Relaxed surfaces of Ca2Ga3O7 (R3m)

Miller indices refer to the conventional cell with roughly a = 12.9 Å, c = 7.9 Å. A slab's termination, or an adsorbate's site, needn't be the most stable one. Unless it was free, the lattice is the bulk crystal's, which may come from another functional.

A (10-10) slab (12 Ca, 18 Ga and 42 O atoms), relaxed in r2SCAN with the first 26 atoms held:
72
Lattice="7.8904 0 0 0 12.7969 0 0 0 26.1025" pbc="T T F"
O 4.716 2.943 11.204
O 4.716 9.854 11.204
O 4.447 0 11.481
Ca 0.968 0 11.793
Ca 6.228 4.417 12.055
Ca 6.228 8.38 12.055
O 1.817 4.687 12.211
O 1.817 8.11 12.211
Ga 4.064 1.61 12.285
Ga 4.064 11.187 12.285
O 2.249 1.666 12.569
O 2.249 11.131 12.569
O 7.509 2.912 13.109
O 7.509 9.885 13.109
Ga 1.434 3.186 13.203
Ca 2.825 6.398 13.199
O 5.09 6.398 13.199
O 6.584 6.398 13.199
Ga 1.434 9.611 13.203
O 7.346 0 13.495
O 4.879 1.821 13.919
O 4.879 10.976 13.919
Ga 6.694 1.602 14.109
Ga 6.694 11.195 14.109
O 2.086 3.455 14.898
O 2.086 9.341 14.898
O 7.16 6.598 7.674
O 7.645 9.743 7.662
Ca 1.574 10.637 8.224
Ca 3.566 6.772 8.411
Ga 6.92 8.325 8.4
O 4.212 1.704 8.561
O 3.847 11.275 8.626
Ca 1.988 1.426 8.672
O 5.084 8.292 8.726
O 4.887 4.912 8.919
Ga 6.63 5.441 8.866
O 2.452 8.848 9.24
O 2.292 3.477 9.391
Ca 5.34 12.782 9.369
Ga 4.163 3.268 9.477
Ga 4.141 9.701 9.464
O 1.07 12.405 9.52
O 7.853 0.612 9.641
O 2.143 6.298 9.961
O 7.495 4.591 10.18
O 7.486 7.996 10.207
Ga 1.443 4.698 10.42
Ga 1.4 7.916 10.441
O 1.522 6.417 15.118
Ca 6.541 6.583 15.442
O 2.256 12.642 15.507
Ca 3.395 1.764 15.655
Ca 3.683 10.882 15.805
O 6.735 11.265 15.901
O 7.119 1.635 15.958
Ga 1.374 4.788 15.965
Ga 1.391 8.085 16.046
O 7.439 4.69 16.279
O 7.494 8.301 16.317
Ga 6.551 3.193 16.535
O 2.832 12.766 16.906
O 4.83 3.321 16.987
Ca 0.468 12.451 16.973
O 4.89 6.351 17.11
Ga 6.901 9.876 17.149
O 5.033 9.447 17.215
Ga 3.943 4.852 17.343
Ga 4.11 7.986 17.458
O 2.243 4.558 17.556
O 2.378 7.918 17.563
O 0.09 10.736 18.237

A (10-11) slab (8 Ca, 12 Ga and 28 O atoms), relaxed in r2SCAN with the first 20 atoms held:
48
Lattice="7.8425 0 0 -2.5981 7.3996 0 0 0 26.5091" pbc="T T F"
O 3.353 1.771 10.698
O 0.561 3.75 10.698
Ga 3.981 0.063 10.962
Ga -1.26 3.777 10.962
O 5.914 5.464 11.258
O 3.196 7.39 11.258
Ca 1.83 2.582 12.093
O 0.561 0.791 12.417
O 6.223 2.804 12.476
O 0.584 6.8 12.476
Ga 6.583 1.006 12.571
Ga -1.231 6.544 12.571
O 2.589 3.653 13.938
O 5.914 0.428 14.184
Ca 5.127 3.806 14.201
O -1.555 5.722 14.184
Ca 1.893 6.098 14.201
O 3.09 4.36 15.155
Ga 6.611 1.034 15.772
Ga -1.215 6.58 15.772
O 0.048 0.068 7.79
O 3.842 1.708 7.754
O 0.338 4.191 7.754
Ca 2.433 0.059 7.938
Ca -0.75 2.315 7.938
O 0.52 0.733 9.051
Ga 3.943 2.757 9.199
Ga 1.295 4.634 9.199
O 3.121 4.404 9.388
O 5.739 3.149 9.487
O 1.069 6.458 9.487
Ca 4.444 6.27 9.651
O 6.525 2.869 15.834
O 0.545 7.107 15.834
Ca 1.826 2.576 15.936
O 0.488 0.689 16.36
O 5.717 0.153 17.146
O -1.75 5.445 17.146
Ga 3.905 0.316 17.397
Ga -0.996 3.789 17.397
O 3.322 2.059 17.595
O 0.842 3.816 17.595
Ca 4.78 6.745 18.3
Ga 4.257 3.268 18.513
Ga 1.673 5.1 18.513
O 5.979 3.089 18.858
O 3.443 4.858 18.881
O 0.934 6.665 18.858

A (13-41) slab (16 Ca, 24 Ga and 56 O atoms), relaxed in r2SCAN with the first 38 atoms held:
96
Lattice="9.0696 0 0 4.4517 14.3597 0 0 0 26.5648" pbc="T T F"
Ga 9.121 3.481 11.188
Ga 4.544 10.67 11.206
O 5.462 6.93 11.27
Ca 7.725 6.711 11.379
O 5.829 14.32 11.486
Ca 6.028 1.856 11.582
O 8.262 1.944 11.717
Ga 6.805 12.825 11.924
Ga 11.34 12.814 11.901
O 3.686 9.321 12.114
Ca 10.521 9.377 12.266
Ca 3.123 4.627 12.416
O 5.803 11.349 12.358
Ga 9.16 0.619 12.621
O 9.997 4.337 12.561
Ga 4.583 7.801 12.626
O 10.338 11.578 12.816
O 12.37 13.718 13.127
O 4.436 2.975 13.238
O 3.342 6.638 13.327
O 7.795 13.237 13.417
O 7.836 6.116 13.535
O 5.303 1.885 13.781
O 5.871 8.309 13.836
O 0.969 1.176 14.134
Ga 9.121 4.916 14.07
Ga 9.079 12.087 14.052
Ca 3.232 0.957 14.243
O 10.406 8.565 14.35
Ca 5.987 10.462 14.446
O 8.221 10.549 14.582
Ga 2.312 7.071 14.788
Ga 6.847 7.059 14.765
O 8.262 3.567 14.978
Ca 6.028 3.622 15.13
O 10.379 5.595 15.222
Ca 12.151 13.232 15.28
O 9.956 12.942 15.425
O 3.143 3.336 7.792
O 11.692 9.915 8.111
O 4.757 13.299 8.223
Ca 11.789 12.176 8.468
O 10.14 5.676 8.595
O 9.553 12.193 8.574
O 12.813 14.252 8.596
Ga 4.228 2.293 8.664
O 6.061 5.789 8.675
Ca 10.496 7.746 8.73
Ga 4.098 9.253 8.773
O 3.674 7.523 8.937
Ga 2.145 4.341 8.993
O 3.697 0.675 9.191
Ca 1.274 0.682 9.34
Ga 6.628 4.273 9.319
Ca 7.961 10.683 9.294
O 5.878 2.644 9.35
O 5.451 10.053 9.65
Ga 9.067 13.5 9.718
Ga 4.635 6.244 9.752
O 1.281 2.971 9.959
O 3.57 4.822 10.255
O 8.852 8.855 10.344
O 7.752 12.433 10.48
O 12.254 11.774 10.703
O 7.658 4.512 10.766
O 9.719 7.775 10.908
O 10.271 14.053 11.03
Ga 9.197 2.078 15.451
Ga 9.138 9.218 15.463
O 5.836 5.856 15.748
O 4.09 11.114 15.765
O 7.847 8.02 16.028
O 7.869 0.971 16.064
O 3.062 7.268 16.41
O 3.688 0.856 16.503
O 1.348 2.566 16.727
O 5.186 10.765 16.73
Ga 9.199 13.754 16.898
Ga 4.584 6.383 17
Ca 1.695 4.669 17.139
Ca 3.42 9.34 17.091
O 10.038 9.805 17.061
Ga 6.895 1.246 17.523
O 6.089 2.879 17.477
O 3.875 4.737 17.534
Ga 2.21 1.188 17.696
O 8.25 12.454 17.744
Ga 8.813 10.781 17.932
Ga 4.395 3.071 18.061
O 4.998 7.755 18.113
Ca 7.064 8.123 18.116
O 10.581 14.12 18.064
O 5.638 14.166 18.088
Ca 6.123 12.132 18.322
O 3.103 2.274 18.932
O 7.459 10.104 18.855

A (11-20) slab (16 Ca, 24 Ga and 56 O atoms), relaxed in r2SCAN with the first 36 atoms held:
96
Lattice="7.8904 0 0 2.6301 14.7766 0 0 0 27.8169" pbc="T T F"
Ca 0.968 1.144 11.927
Ca 6.228 8.532 11.927
O 2.249 2.975 12.087
O 7.509 10.363 12.087
O 4.447 0.988 12.197
O 7.509 4.324 12.243
O 1.817 8.376 12.197
O 4.879 11.712 12.243
Ga 4.064 2.784 12.306
Ga 1.434 4.609 12.299
Ga 9.324 10.172 12.306
Ga 6.694 11.997 12.299
O 1.324 0 13.908
Ca 5.456 0 13.908
O 7.72 0 13.908
O 4.716 3.398 13.908
Ca 6.228 5.1 13.908
O 1.817 5.412 13.908
Ca 2.825 7.388 13.908
O 5.09 7.388 13.908
O 6.584 7.388 13.908
O 2.086 10.787 13.908
Ca 3.598 12.488 13.908
O 7.077 12.801 13.908
Ga 4.064 2.784 15.511
Ga 1.434 4.609 15.518
Ga 9.324 10.172 15.511
Ga 6.694 11.997 15.518
O 4.447 0.988 15.62
O 7.509 4.324 15.574
O 1.817 8.376 15.62
O 4.879 11.712 15.574
O 2.249 2.975 15.729
O 7.509 10.363 15.729
Ca 0.968 1.144 15.89
Ca 6.228 8.532 15.89
Ca 9.123 8.947 7.621
O 3.695 9.295 7.62
O 7.109 7.877 7.699
O 7.946 10.97 7.678
Ca 5.897 9.866 7.963
Ga 6.702 6.649 8.96
O 7.886 10.265 9.017
O 4.915 0.547 9.143
O 6.928 4.808 9.079
Ga 3.82 8.239 9.067
O 10.214 14.099 9.134
O 4.843 6.732 9.244
O 2.099 7.631 9.197
O 4.583 11.976 9.21
Ga 4.028 13.614 9.447
Ga 6.615 0.838 9.452
Ca 8.741 12.193 9.479
Ca 3.666 5.005 9.637
O 2.237 0.076 10.407
O 7.404 2.087 10.408
O 4.709 9.309 10.376
Ga 6.732 3.89 10.61
O 7.395 7.22 10.634
Ga 4.066 0.016 10.685
Ga 4.08 10.972 10.728
Ga 1.303 7.297 10.784
O 4.905 3.742 10.977
O 2.29 11.255 11.036
O 7.374 13.132 11.021
O 2.192 5.702 11.092
O 2.192 5.702 16.725
O 4.905 3.742 16.84
O 2.29 11.255 16.781
O 7.374 13.132 16.796
Ga 1.303 7.297 17.033
Ga 4.066 0.016 17.132
Ga 4.08 10.972 17.089
Ga 6.732 3.89 17.207
O 7.395 7.22 17.183
O 2.237 0.076 17.41
O 7.404 2.087 17.409
O 4.709 9.309 17.441
Ca 3.666 5.005 18.18
Ca 8.741 12.193 18.338
Ga 6.615 0.838 18.365
Ga 4.028 13.614 18.37
O 4.843 6.732 18.573
O 2.099 7.631 18.62
O 4.583 11.976 18.607
O 4.915 0.547 18.674
O 6.928 4.808 18.738
Ga 3.82 8.239 18.749
O 10.214 14.099 18.682
O 7.886 10.265 18.799
Ga 6.702 6.649 18.857
Ca 5.897 9.866 19.854
O 7.109 7.877 20.118
O 7.946 10.97 20.139
Ca 9.123 8.947 20.196
O 3.695 9.295 20.197
